Relaxed structures from a DFT study of interstitial H near the interface of amorphous Al2O3 on amorphous InGaZn4O7

They can include metastable forms and reference structures, such as a clean host or a free molecule. Learned potentials proposed many of the starting structures, and made any amorphous part.

A periodic cell (Al52Ga11HIn11O155Zn44, charge +1), relaxed in r2SCAN:
274
Lattice="11 0 0 0 11 0 0 0 25.5228" pbc="T T T"
O 2.177 0.321 0.017
Al 3.612 1.344 0.057
O 5.406 4.041 0.121
Zn 3.254 4.343 0.116
Zn 0.533 1.293 0.228
O 8.597 7.799 0.176
Al 10.714 4.558 0.345
H 5.481 4.987 0.34
Zn 2.226 7.022 0.432
Zn 5.088 8.599 0.375
Ga 6.632 0.493 0.532
Zn 10.551 7.936 0.453
O 6.986 9.721 0.592
In 7.732 5.877 0.666
O 3.215 8.847 0.798
Zn 8.606 2.306 1.446
O 6.014 7.126 1.397
O 2.972 5.618 1.471
O 3.968 1.923 1.7
O 10.403 1.556 1.847
O 6.864 1.359 2.145
O 7.708 3.992 2.053
O 10.844 4.468 2.136
O 0.876 7.626 2.099
In 7.748 8.462 2.135
In 5.697 3.154 2.439
Zn 4.468 6.518 2.432
O 8.706 6.595 2.541
Zn 1.315 5.719 2.618
Zn 2.381 8.934 2.655
Zn 10.74 10.901 2.835
O 9.538 9.371 2.96
O 1.681 10.706 3.006
Ga 3.049 0.975 3.059
Zn 0.323 2.777 3.178
O 4.84 4.861 3.365
Zn 10.499 7.713 3.569
O 3.792 7.909 3.633
In 8.927 4.821 3.653
O 6.944 9.564 3.669
O 2.162 2.461 3.789
O 4.403 10.989 3.803
Zn 6.322 0.568 3.872
O 5.482 2.47 4.459
O 1.921 5.484 4.468
Zn 5.258 8.94 4.481
Ga 8.658 10.019 4.618
O 10.188 3.372 4.707
O 10.287 0.171 4.807
In 3.359 3.862 4.757
Zn 5.716 5.752 4.886
O 0.916 8.383 4.869
O 9.937 6.3 5.027
Zn 2.592 7.316 5.1
O 7.547 5.015 5.278
Zn 0.991 10.321 5.33
O 7.672 0.429 5.367
O 6.352 7.392 5.585
Zn 4.331 0.574 5.688
In 0.349 4.831 5.775
O 8.936 8.634 5.788
Zn 9.445 1.579 5.931
Ga 8.128 6.87 5.933
O 4.644 4.658 6.133
O 2.479 0.279 6.163
In 6.465 3.243 6.22
O 5.053 9.781 6.217
O 1.852 3.598 6.644
In 10.744 7.953 6.649
O 3.286 7.739 6.837
Zn 6.653 10.807 6.936
Zn 1.56 1.657 7.049
O 5.428 1.462 7.067
O 8.223 2.475 7.151
Zn 5.397 8.183 7.285
O 0.592 6.171 7.435
O 0.795 9.554 7.401
Zn 2.898 9.627 7.382
O 10.737 1.504 7.584
O 8.774 6.913 7.738
Zn 4.7 5.12 8.021
O 6.267 4.04 8.233
Zn 2.378 6.806 8.227
O 6.766 9.582 8.419
Zn 9.734 2.88 8.55
Ga 1.997 3.852 8.521
Zn 4.263 1.196 8.595
O 5.614 6.761 8.55
Zn 0.078 10.861 8.634
Zn 7.021 2.35 8.807
O 2.586 2.133 8.878
Zn 7.314 5.631 8.883
O 3.877 10.31 8.927
Zn 10.255 5.732 8.96
O 3.123 5.142 9.139
In 8.37 8.516 9.208
O 8.808 4.478 9.341
O 0.411 4.015 9.401
O 9.548 10.161 9.674
O 2.342 7.76 9.836
O 5.719 1.389 9.946
O 8.588 2.05 10.07
Zn 5.708 10.228 10.077
O 10.423 7.177 10.238
O 1.186 10.985 10.247
O 7.536 7.065 10.438
Zn 5.532 7.281 10.41
In 2.859 9.619 10.69
Ga 8.583 0.38 10.815
In 2.161 1.71 10.979
Ga 1.071 7.284 11.045
Ga 8.438 3.687 11.109
Zn 3.467 5.117 11.239
O 4.774 8.846 11.249
O 6.614 3.917 11.333
O 7.225 10.309 11.305
Ga 5.424 2.485 11.387
Zn 0.422 4.407 11.37
Zn 10.809 10.011 11.413
O 3.718 3.195 11.499
O 3.499 0.324 11.809
O 9.621 4.95 11.831
Zn 8.987 6.949 11.754
O 4.942 6.143 11.948
O 1.7 5.787 12.028
O 1.202 8.826 12.04
O 9.784 0.434 12.19
O 0.734 2.673 12.151
O 9.411 8.654 12.641
Zn 6.476 5.31 12.765
O 8.459 2.651 12.868
Zn 4.738 7.846 12.985
Zn 7.75 9.578 13.016
O 5.65 1.625 13.115
Ga 10.192 1.999 13.132
Al 4.133 0.536 13.411
O 8.008 6.233 13.603
Zn 0.018 8.593 13.686
Zn 9.671 5.28 13.788
O 3.007 7.535 13.862
Zn 4.316 3.273 14.046
Al 1.997 6.079 14.007
Ga 7.118 2.429 14.101
Zn 1.585 2.688 14.137
O 6.346 8.315 14.1
O 2.727 4.437 14.205
O 0.211 6.672 14.206
O 3.21 1.67 14.288
O 6.188 4.077 14.322
O 4.232 9.982 14.32
O 0.222 1.244 14.402
O 10.521 3.718 14.377
O 7.213 10.631 14.591
O 1.242 9.621 14.837
Al 2.863 8.918 14.93
Al 7.581 7.31 14.965
Al 5.79 9.755 15.24
Al 0.372 0 15.548
O 7.799 1.888 15.749
O 9.056 7.823 15.833
O 9.717 10.421 15.948
Al 8.132 0.18 15.96
Al 5.893 4.774 16.046
O 4.353 5.709 15.994
O 1.811 6.013 15.963
Al 0.17 6.714 16.035
O 4.588 3.258 16.142
Al 10.749 3.771 16.097
Al 2.957 4.453 16.122
O 1.489 3.263 16.241
O 6.852 6.362 16.24
O 5.324 0.159 16.535
O 10.088 5.414 16.566
O 3.194 8.412 16.579
O 6.359 8.893 16.692
O 7.381 4.143 16.98
Al 9.734 8.966 16.964
O 0.898 0.534 17.061
Al 4.829 1.785 17.079
O 0.331 8.186 17.064
O 9.847 2.853 17.231
Al 3.518 6.505 17.395
Al 1.608 2.003 17.51
Al 7.953 2.524 17.513
Al 8.519 5.383 17.51
O 7.732 0.013 17.71
Al 6.425 7.461 17.797
Al 1.923 8.649 17.809
O 3.276 1.535 17.916
O 3.061 4.742 17.907
Al 6.072 10.242 17.957
O 6.156 2.318 18.192
O 5.028 6.557 18.433
O 7.782 6.608 18.578
O 2.429 7.205 18.623
O 9.471 9.422 18.668
O 2.202 10.028 18.829
O 1.087 2.945 18.911
O 8.775 1.899 19.09
Al 10.185 3.074 19.081
O 9.165 4.577 19.073
O 5.989 8.825 19.079
Al 8.929 0.136 19.224
Al 3.31 0.34 19.223
O 5.068 0.119 19.304
Al 2.496 4.186 19.449
Al 5.733 3.096 19.698
O 3.93 3.111 20.066
O 6.45 4.687 20.059
O 1.137 5.298 20.064
Al 8.185 5.615 20.14
Al 5.191 5.933 20.077
Al 9.994 8.49 20.061
O 0.721 8.399 20.154
O 10.664 0.242 20.262
Al 2.022 6.966 20.329
Al 1.174 10.135 20.407
O 9.343 6.974 20.483
O 3.567 5.588 20.634
Al 5.037 8.648 20.565
O 7.747 10.811 20.554
Al 6.086 0.34 20.817
O 2.439 0.422 20.774
O 10.518 3.029 20.931
O 3.309 8.341 20.989
O 5.88 2.058 21.13
O 5.852 7.161 21.198
Al 0.571 4.351 21.402
O 9.509 9.177 21.649
Al 10.727 1.426 21.65
O 5.301 9.992 21.66
Al 4.215 2.619 21.802
O 2.193 3.732 22.021
O 8.357 5.532 22.04
O 1.832 6.639 22.147
Al 9.025 7.286 22.2
Al 8.398 10.488 22.219
O 0.957 10.049 22.354
O 9.227 1.135 22.528
Al 3.273 5.334 22.489
Al 2.345 0.302 22.562
O 3.947 1.146 22.761
O 4.704 4.079 22.758
Al 2.971 8.065 22.757
O 1.053 1.597 22.923
O 6.837 0.311 23.027
O 10.799 4.782 22.959
O 7.635 7.925 23.031
Al 5.966 7.238 23.085
O 4.209 6.815 23.175
Al 8.989 4.549 23.317
O 10.435 7.482 23.29
O 7.549 3.367 23.392
Al 10.615 9.306 23.365
Al 5.069 10.583 23.38
O 3.258 9.849 23.5
Al 7.895 1.642 23.568
Al 1.63 3.218 23.732
Al 0.825 6.353 23.67
Al 6.057 4.256 23.848
O 8.967 9.958 23.895
O 2.243 5.063 24.064
O 5.75 8.873 24.098
O 6.53 5.884 24.238
O 1.946 7.857 24.248
Al 7.699 8.909 24.553
O 3.04 2.72 24.724
Al 2.131 9.577 25.016
O 5.049 0.44 25.089
O 0.438 3.135 25.126
O 9.105 4.693 25.109
O 0.306 9.557 25.08
O 7.986 1.498 25.301
O 0.346 6.142 25.444

A periodic cell (Al52Ga11HIn11O155Zn44, net moment 1 μB), relaxed in r2SCAN:
274
Lattice="11 0 0 0 11 0 0 0 25.5228" pbc="T T T"
Al 3.599 1.325 0.041
Zn 3.525 4.35 0.079
H 5.308 6.557 0.134
Zn 0.544 1.331 0.224
O 5.517 3.903 0.176
O 8.546 7.714 0.226
Al 10.66 4.572 0.347
Zn 4.985 8.899 0.329
Zn 2.217 6.975 0.414
Zn 10.526 7.902 0.437
Ga 6.625 0.456 0.529
O 6.915 9.647 0.625
In 7.522 5.687 0.673
O 3.137 8.877 0.794
O 5.564 7 0.967
O 2.895 5.541 1.446
Zn 8.626 2.207 1.467
O 3.954 1.852 1.688
O 10.439 1.532 1.848
O 6.857 1.304 2.129
O 7.78 3.862 2.059
O 10.755 4.509 2.144
O 0.874 7.608 2.11
In 7.867 8.482 2.146
In 5.698 3.157 2.302
Zn 4.321 6.461 2.434
Zn 1.288 5.678 2.619
O 7.96 6.468 2.602
Zn 2.399 8.925 2.664
Zn 10.777 10.903 2.851
O 9.619 9.321 2.99
O 1.705 10.687 3.046
Ga 3.065 0.97 3.081
Zn 0.317 2.791 3.189
O 4.895 4.87 3.324
In 8.887 4.814 3.628
O 3.838 7.917 3.621
Zn 10.681 7.787 3.683
O 7.007 9.581 3.655
O 2.167 2.466 3.784
O 4.43 10.974 3.808
Zn 6.338 0.611 3.881
O 5.491 2.498 4.411
O 1.961 5.501 4.457
Zn 5.311 8.963 4.478
Ga 8.685 10.034 4.648
O 10.189 3.365 4.719
In 3.422 3.863 4.721
O 10.308 0.171 4.812
Zn 5.802 5.774 4.809
O 9.939 6.327 4.865
O 1.019 8.418 4.966
Zn 2.673 7.297 5.125
O 7.597 5.02 5.33
Zn 1.041 10.373 5.341
O 7.691 0.447 5.372
O 6.398 7.417 5.575
Zn 4.365 0.603 5.677
In 0.364 4.855 5.748
O 8.996 8.654 5.818
Zn 9.472 1.637 5.907
Ga 8.176 6.884 5.907
O 4.693 4.71 6.093
O 2.52 0.321 6.178
In 6.479 3.269 6.203
O 5.076 9.799 6.221
O 1.89 3.634 6.652
In 10.794 8.026 6.731
O 3.341 7.752 6.862
Zn 6.672 10.835 6.944
Zn 1.579 1.708 7.028
O 5.446 1.49 7.066
O 8.228 2.478 7.158
Zn 5.438 8.181 7.265
O 0.611 6.204 7.419
Zn 2.958 9.655 7.373
O 0.858 9.617 7.453
O 10.76 1.539 7.583
O 8.805 6.911 7.729
Zn 4.714 5.15 7.978
O 6.268 4.05 8.236
Zn 2.404 6.821 8.233
O 6.79 9.604 8.425
Zn 9.734 2.909 8.53
Ga 2.013 3.879 8.521
Zn 4.271 1.231 8.588
O 5.642 6.773 8.553
Zn 0.097 10.92 8.656
Zn 7.028 2.359 8.795
O 2.604 2.166 8.914
Zn 7.325 5.638 8.862
Zn 10.274 5.744 8.94
O 3.904 10.342 8.942
O 3.157 5.158 9.148
In 8.393 8.523 9.185
O 8.82 4.497 9.349
O 0.433 4.051 9.416
O 9.566 10.174 9.687
O 2.364 7.771 9.849
O 5.727 1.411 9.949
O 8.604 2.065 10.075
Zn 5.72 10.243 10.071
O 10.445 7.181 10.239
O 1.196 0.012 10.278
O 7.555 7.09 10.44
Zn 5.553 7.3 10.408
In 2.869 9.641 10.686
Ga 8.591 0.393 10.815
In 2.179 1.737 10.996
Ga 1.089 7.292 11.05
Ga 8.453 3.702 11.104
Zn 3.488 5.139 11.217
O 6.631 3.928 11.347
O 4.782 8.859 11.253
O 7.222 10.344 11.32
Ga 5.445 2.495 11.393
Zn 0.436 4.423 11.375
Zn 10.819 10.021 11.416
O 3.747 3.221 11.572
Zn 9.004 6.959 11.745
O 3.511 0.34 11.818
O 9.633 4.963 11.843
O 1.718 5.802 12.047
O 4.956 6.159 11.951
O 1.21 8.834 12.049
O 9.783 0.436 12.204
O 0.74 2.687 12.169
O 9.417 8.654 12.657
Zn 6.489 5.324 12.765
O 8.467 2.666 12.883
Zn 4.738 7.86 12.979
Zn 7.759 9.589 13.013
O 5.66 1.629 13.127
Ga 10.194 2.004 13.134
Al 4.14 0.551 13.42
O 8.014 6.239 13.616
Zn 0.029 8.595 13.689
Zn 9.678 5.292 13.795
O 3.018 7.545 13.882
Zn 4.303 3.295 13.997
Al 2.009 6.089 14.015
Ga 7.119 2.441 14.107
Zn 1.58 2.696 14.148
O 6.345 8.324 14.1
O 2.716 4.446 14.229
O 0.228 6.679 14.236
O 3.209 1.682 14.294
O 6.181 4.085 14.321
O 4.233 9.994 14.328
O 0.212 1.258 14.422
O 10.527 3.736 14.394
O 7.22 10.634 14.598
O 1.244 9.633 14.842
Al 2.866 8.934 14.941
Al 7.574 7.318 14.969
Al 5.793 9.761 15.237
Al 0.369 0.005 15.556
O 7.797 1.894 15.758
O 9.036 7.831 15.853
Al 8.131 0.186 15.967
Al 5.888 4.776 16.042
O 4.349 5.706 16.005
O 1.835 6.028 16.002
O 9.716 10.427 15.959
O 4.582 3.258 16.139
Al 10.75 3.776 16.111
Al 2.971 4.437 16.135
Al 0.192 6.715 16.06
O 6.835 6.369 16.237
O 1.488 3.265 16.258
O 5.322 0.167 16.535
O 10.099 5.423 16.587
O 3.186 8.43 16.593
O 6.344 8.897 16.692
O 7.383 4.151 16.972
Al 9.727 8.971 16.972
O 0.9 0.532 17.07
Al 4.822 1.789 17.079
O 0.327 8.199 17.073
O 9.845 2.857 17.241
Al 3.485 6.501 17.39
Al 1.604 2.004 17.524
Al 7.948 2.533 17.517
Al 8.518 5.39 17.513
O 7.727 0.011 17.716
Al 6.405 7.461 17.791
Al 1.919 8.662 17.824
O 3.273 1.538 17.927
O 3.064 4.729 17.926
Al 6.064 10.247 17.956
O 6.149 2.329 18.191
O 5 6.571 18.433
O 7.761 6.604 18.576
O 2.402 7.203 18.627
O 9.467 9.427 18.676
O 2.2 10.036 18.85
O 1.079 2.938 18.928
O 8.765 1.9 19.094
Al 10.178 3.073 19.095
O 9.154 4.576 19.074
O 5.979 8.829 19.074
Al 8.924 0.138 19.233
Al 3.307 0.353 19.245
O 5.066 0.131 19.304
Al 2.492 4.182 19.472
Al 5.717 3.091 19.703
O 6.432 4.684 20.045
O 3.918 3.094 20.092
O 1.12 5.29 20.073
Al 8.168 5.612 20.137
Al 5.172 5.927 20.065
Al 9.982 8.499 20.075
O 0.709 8.406 20.172
O 10.657 0.246 20.27
Al 2.006 6.959 20.334
Al 1.167 10.141 20.427
O 9.324 6.981 20.473
O 3.557 5.572 20.638
Al 5.021 8.64 20.552
O 7.744 10.805 20.558
Al 6.087 0.341 20.822
O 2.435 0.42 20.8
O 10.503 3.022 20.944
O 3.297 8.328 20.982
O 5.881 2.058 21.132
O 5.84 7.155 21.181
Al 0.56 4.344 21.419
O 5.287 9.987 21.636
Al 10.722 1.421 21.673
O 9.49 9.177 21.663
Al 4.23 2.616 21.832
O 2.179 3.745 22.042
O 8.358 5.507 22.016
O 1.821 6.633 22.148
Al 9.022 7.253 22.198
Al 8.371 10.477 22.235
O 0.925 10.067 22.376
O 9.223 1.106 22.548
Al 3.269 5.32 22.506
Al 2.328 0.314 22.594
O 3.952 1.134 22.781
O 4.697 4.064 22.801
Al 2.958 8.057 22.755
O 1.047 1.618 22.935
O 6.811 0.323 23.002
O 10.783 4.79 22.967
O 7.631 7.859 23.04
Al 5.954 7.205 23.055
O 4.197 6.815 23.168
Al 8.956 4.54 23.323
O 10.426 7.474 23.28
O 7.536 3.351 23.413
Al 10.574 9.296 23.366
Al 5.057 10.567 23.351
O 3.243 9.827 23.483
Al 7.885 1.633 23.576
Al 0.816 6.342 23.67
Al 1.634 3.256 23.776
O 8.906 9.911 23.912
Al 6.012 4.183 23.986
O 2.266 5.074 24.091
O 5.754 8.872 24.057
O 6.473 5.859 24.213
O 1.93 7.848 24.245
Al 7.667 8.826 24.568
O 3.028 2.719 24.744
Al 2.07 9.565 24.996
O 5.018 0.337 25.107
O 0.401 3.159 25.128
O 9.063 4.721 25.1
O 0.255 9.526 25.077
O 8.002 1.413 25.297
O 0.322 6.142 25.437
O 2.145 0.319 25.455

A periodic cell (Al52Ga11HIn11O155Zn44, net moment 1 μB), relaxed in r2SCAN:
274
Lattice="11 0 0 0 11 0 0 0 25.5228" pbc="T T T"
Al 3.604 1.345 0.051
O 5.503 3.902 0.149
Zn 3.51 4.363 0.084
Zn 0.542 1.321 0.237
O 8.571 7.739 0.205
Al 10.691 4.565 0.353
Zn 2.219 6.992 0.419
Zn 5.073 8.69 0.389
Ga 6.622 0.489 0.521
Zn 10.531 7.914 0.487
O 6.961 9.704 0.584
O 3.196 8.854 0.785
In 7.708 5.764 0.855
O 5.993 7.115 1.291
O 2.985 5.6 1.441
Zn 8.621 2.243 1.479
O 3.953 1.871 1.696
O 10.426 1.533 1.848
O 6.859 1.347 2.124
O 7.782 3.939 2.108
O 10.849 4.465 2.137
O 0.876 7.596 2.093
In 7.748 8.453 2.14
In 5.69 3.183 2.305
Zn 4.48 6.506 2.385
Zn 1.353 5.68 2.616
O 8.64 6.577 2.633
Zn 2.378 8.899 2.664
Zn 10.755 10.877 2.838
O 9.553 9.342 2.956
O 1.695 10.679 2.999
Ga 3.057 0.952 3.069
Zn 0.343 2.765 3.184
O 4.893 4.879 3.336
Zn 10.525 7.696 3.587
O 3.82 7.899 3.612
In 8.962 4.779 3.72
O 6.957 9.576 3.659
O 2.175 2.437 3.803
O 4.422 10.975 3.812
Zn 6.328 0.616 3.872
O 5.491 2.501 4.407
O 1.969 5.465 4.465
Zn 5.261 8.967 4.467
Ga 8.666 10.012 4.619
O 10.227 3.335 4.738
In 3.435 3.839 4.713
O 10.299 0.15 4.808
Zn 5.751 5.768 4.856
O 0.962 8.379 4.862
O 9.982 6.297 5.043
Zn 2.638 7.29 5.093
O 7.574 5.024 5.318
Zn 1.013 10.318 5.324
O 7.683 0.433 5.36
O 6.375 7.407 5.579
Zn 4.338 0.58 5.684
In 0.407 4.816 5.789
O 8.958 8.636 5.806
Zn 9.467 1.588 5.917
Ga 8.148 6.873 5.933
O 4.681 4.674 6.116
O 2.49 0.277 6.171
In 6.476 3.25 6.202
O 5.056 9.783 6.224
In 10.785 7.946 6.636
O 1.908 3.592 6.672
O 3.311 7.729 6.84
Zn 6.663 10.81 6.925
Zn 1.571 1.671 7.033
O 5.436 1.472 7.057
O 8.23 2.466 7.151
Zn 5.408 8.165 7.261
O 0.824 9.545 7.414
Zn 2.928 9.626 7.368
O 0.624 6.175 7.458
O 10.754 1.502 7.59
O 8.775 6.894 7.747
Zn 4.713 5.124 7.999
O 6.277 4.038 8.237
Zn 2.4 6.808 8.237
O 6.782 9.601 8.423
Zn 9.74 2.885 8.533
Ga 2.019 3.852 8.538
Zn 4.269 1.201 8.581
O 5.627 6.763 8.551
Zn 0.091 10.856 8.628
Zn 7.028 2.34 8.79
O 2.608 2.138 8.922
Zn 7.329 5.63 8.86
Zn 10.278 5.73 8.949
O 3.892 10.314 8.931
O 3.155 5.137 9.161
In 8.383 8.51 9.168
O 8.826 4.48 9.345
O 0.435 4.014 9.426
O 9.558 10.152 9.686
O 5.72 1.398 9.943
O 2.379 7.746 9.862
O 8.599 2.05 10.071
Zn 5.721 10.231 10.066
O 10.447 7.163 10.251
O 1.192 10.982 10.255
O 7.549 7.081 10.437
Zn 5.547 7.291 10.404
In 2.87 9.625 10.683
Ga 8.592 0.379 10.811
In 2.162 1.714 10.99
Ga 8.449 3.689 11.097
Ga 1.091 7.278 11.053
Zn 3.484 5.125 11.22
O 6.628 3.914 11.343
O 4.785 8.854 11.254
O 7.214 10.348 11.325
Ga 5.439 2.483 11.385
Zn 0.431 4.411 11.377
Zn 10.816 10.002 11.401
O 3.742 3.207 11.585
Zn 9 6.953 11.738
O 3.493 0.327 11.822
O 9.627 4.948 11.841
O 4.952 6.149 11.95
O 1.207 8.823 12.049
O 1.714 5.788 12.052
O 9.791 0.424 12.194
O 0.738 2.673 12.173
O 9.408 8.646 12.659
Zn 6.488 5.314 12.756
O 8.461 2.649 12.878
Zn 4.738 7.85 12.975
Zn 7.754 9.585 13.008
O 5.65 1.622 13.123
Ga 10.188 1.99 13.129
Al 4.13 0.548 13.419
O 8.008 6.232 13.611
Zn 0.023 8.591 13.684
Zn 9.672 5.286 13.787
O 3.014 7.541 13.875
Zn 4.293 3.293 13.974
Al 2.002 6.085 14.007
Ga 7.111 2.433 14.099
Zn 1.574 2.689 14.146
O 6.343 8.322 14.098
O 2.709 4.442 14.226
O 0.222 6.674 14.231
O 3.204 1.677 14.301
O 6.176 4.079 14.316
O 4.23 9.992 14.327
O 0.199 1.256 14.428
O 10.52 3.733 14.392
O 7.214 10.639 14.591
O 1.239 9.63 14.841
Al 2.861 8.931 14.931
Al 7.575 7.314 14.96
Al 5.793 9.759 15.229
Al 0.362 0 15.556
O 7.789 1.896 15.755
O 9.04 7.821 15.845
Al 8.126 0.189 15.961
Al 5.882 4.774 16.033
O 4.347 5.709 15.988
O 1.831 6.033 15.998
O 9.708 10.423 15.958
O 4.576 3.261 16.133
Al 10.742 3.775 16.108
Al 2.968 4.436 16.123
Al 0.182 6.714 16.054
O 6.838 6.368 16.235
O 1.481 3.266 16.255
O 5.313 0.17 16.538
O 10.093 5.421 16.593
O 3.183 8.427 16.584
O 6.362 8.907 16.682
O 7.372 4.151 16.979
Al 9.718 8.966 16.967
O 0.89 0.53 17.07
Al 4.813 1.794 17.072
O 0.32 8.198 17.069
O 9.836 2.858 17.241
Al 3.476 6.509 17.366
Al 1.595 2.002 17.516
Al 7.938 2.529 17.516
Al 8.507 5.392 17.514
O 7.723 0.028 17.712
Al 6.404 7.468 17.777
Al 1.912 8.662 17.812
O 3.266 1.54 17.923
O 3.062 4.736 17.912
Al 6.062 10.261 17.951
O 6.136 2.328 18.194
O 4.995 6.579 18.41
O 7.756 6.612 18.58
O 2.4 7.206 18.617
O 9.445 9.417 18.671
O 2.193 10.034 18.84
O 1.073 2.941 18.919
O 8.759 1.904 19.097
Al 10.168 3.077 19.089
O 9.139 4.576 19.081
O 5.965 8.838 19.05
Al 8.915 0.139 19.228
Al 3.295 0.353 19.239
O 5.052 0.121 19.328
Al 2.482 4.184 19.447
Al 5.708 3.104 19.699
Al 5.162 5.951 20.045
O 3.908 3.114 20.075
O 6.42 4.703 20.051
O 1.122 5.291 20.062
Al 8.154 5.611 20.145
Al 9.963 8.48 20.062
O 0.691 8.4 20.153
O 10.645 0.243 20.265
Al 1.996 6.965 20.321
Al 1.154 10.133 20.416
O 9.326 6.954 20.49
Al 4.983 8.688 20.51
O 3.555 5.597 20.635
O 7.732 10.816 20.552
O 2.415 0.423 20.787
Al 6.08 0.355 20.852
O 10.505 3.03 20.937
O 3.27 8.361 20.966
O 5.866 2.078 21.132
O 5.823 7.205 21.141
Al 0.568 4.346 21.41
O 9.464 9.161 21.645
Al 10.724 1.427 21.66
O 5.289 9.979 21.656
Al 4.197 2.636 21.816
O 2.189 3.744 22.034
O 8.316 5.527 22.064
O 1.811 6.646 22.137
Al 9.015 7.272 22.207
Al 8.384 10.492 22.219
O 0.922 10.054 22.361
O 9.223 1.125 22.535
Al 3.266 5.343 22.494
Al 2.322 0.314 22.581
Al 2.925 8.088 22.739
O 3.939 1.147 22.754
O 4.699 4.079 22.788
O 1.048 1.616 22.92
O 6.816 0.337 22.987
O 10.788 4.798 22.952
Al 5.907 7.346 22.969
O 4.187 6.858 23.138
O 7.614 7.857 23.059
Al 8.99 4.546 23.328
O 10.423 7.481 23.281
O 7.543 3.374 23.414
Al 10.592 9.297 23.386
Al 5.044 10.587 23.374
O 3.234 9.848 23.479
Al 7.893 1.643 23.574
Al 0.819 6.357 23.673
Al 1.636 3.252 23.767
O 8.924 9.926 23.89
Al 6.001 4.118 23.98
O 2.27 5.083 24.075
O 5.736 8.886 24.071
O 6.332 5.91 24.227
O 1.928 7.859 24.24
Al 7.688 8.857 24.578
O 3.025 2.731 24.742
H 5.688 6.129 24.926
Al 2.103 9.571 25.017
O 5.032 0.411 25.079
O 0.389 3.148 25.099
O 9.068 4.738 25.112
O 0.278 9.536 25.088
O 8.003 1.46 25.295
O 0.332 6.139 25.431
O 2.159 0.326 25.476
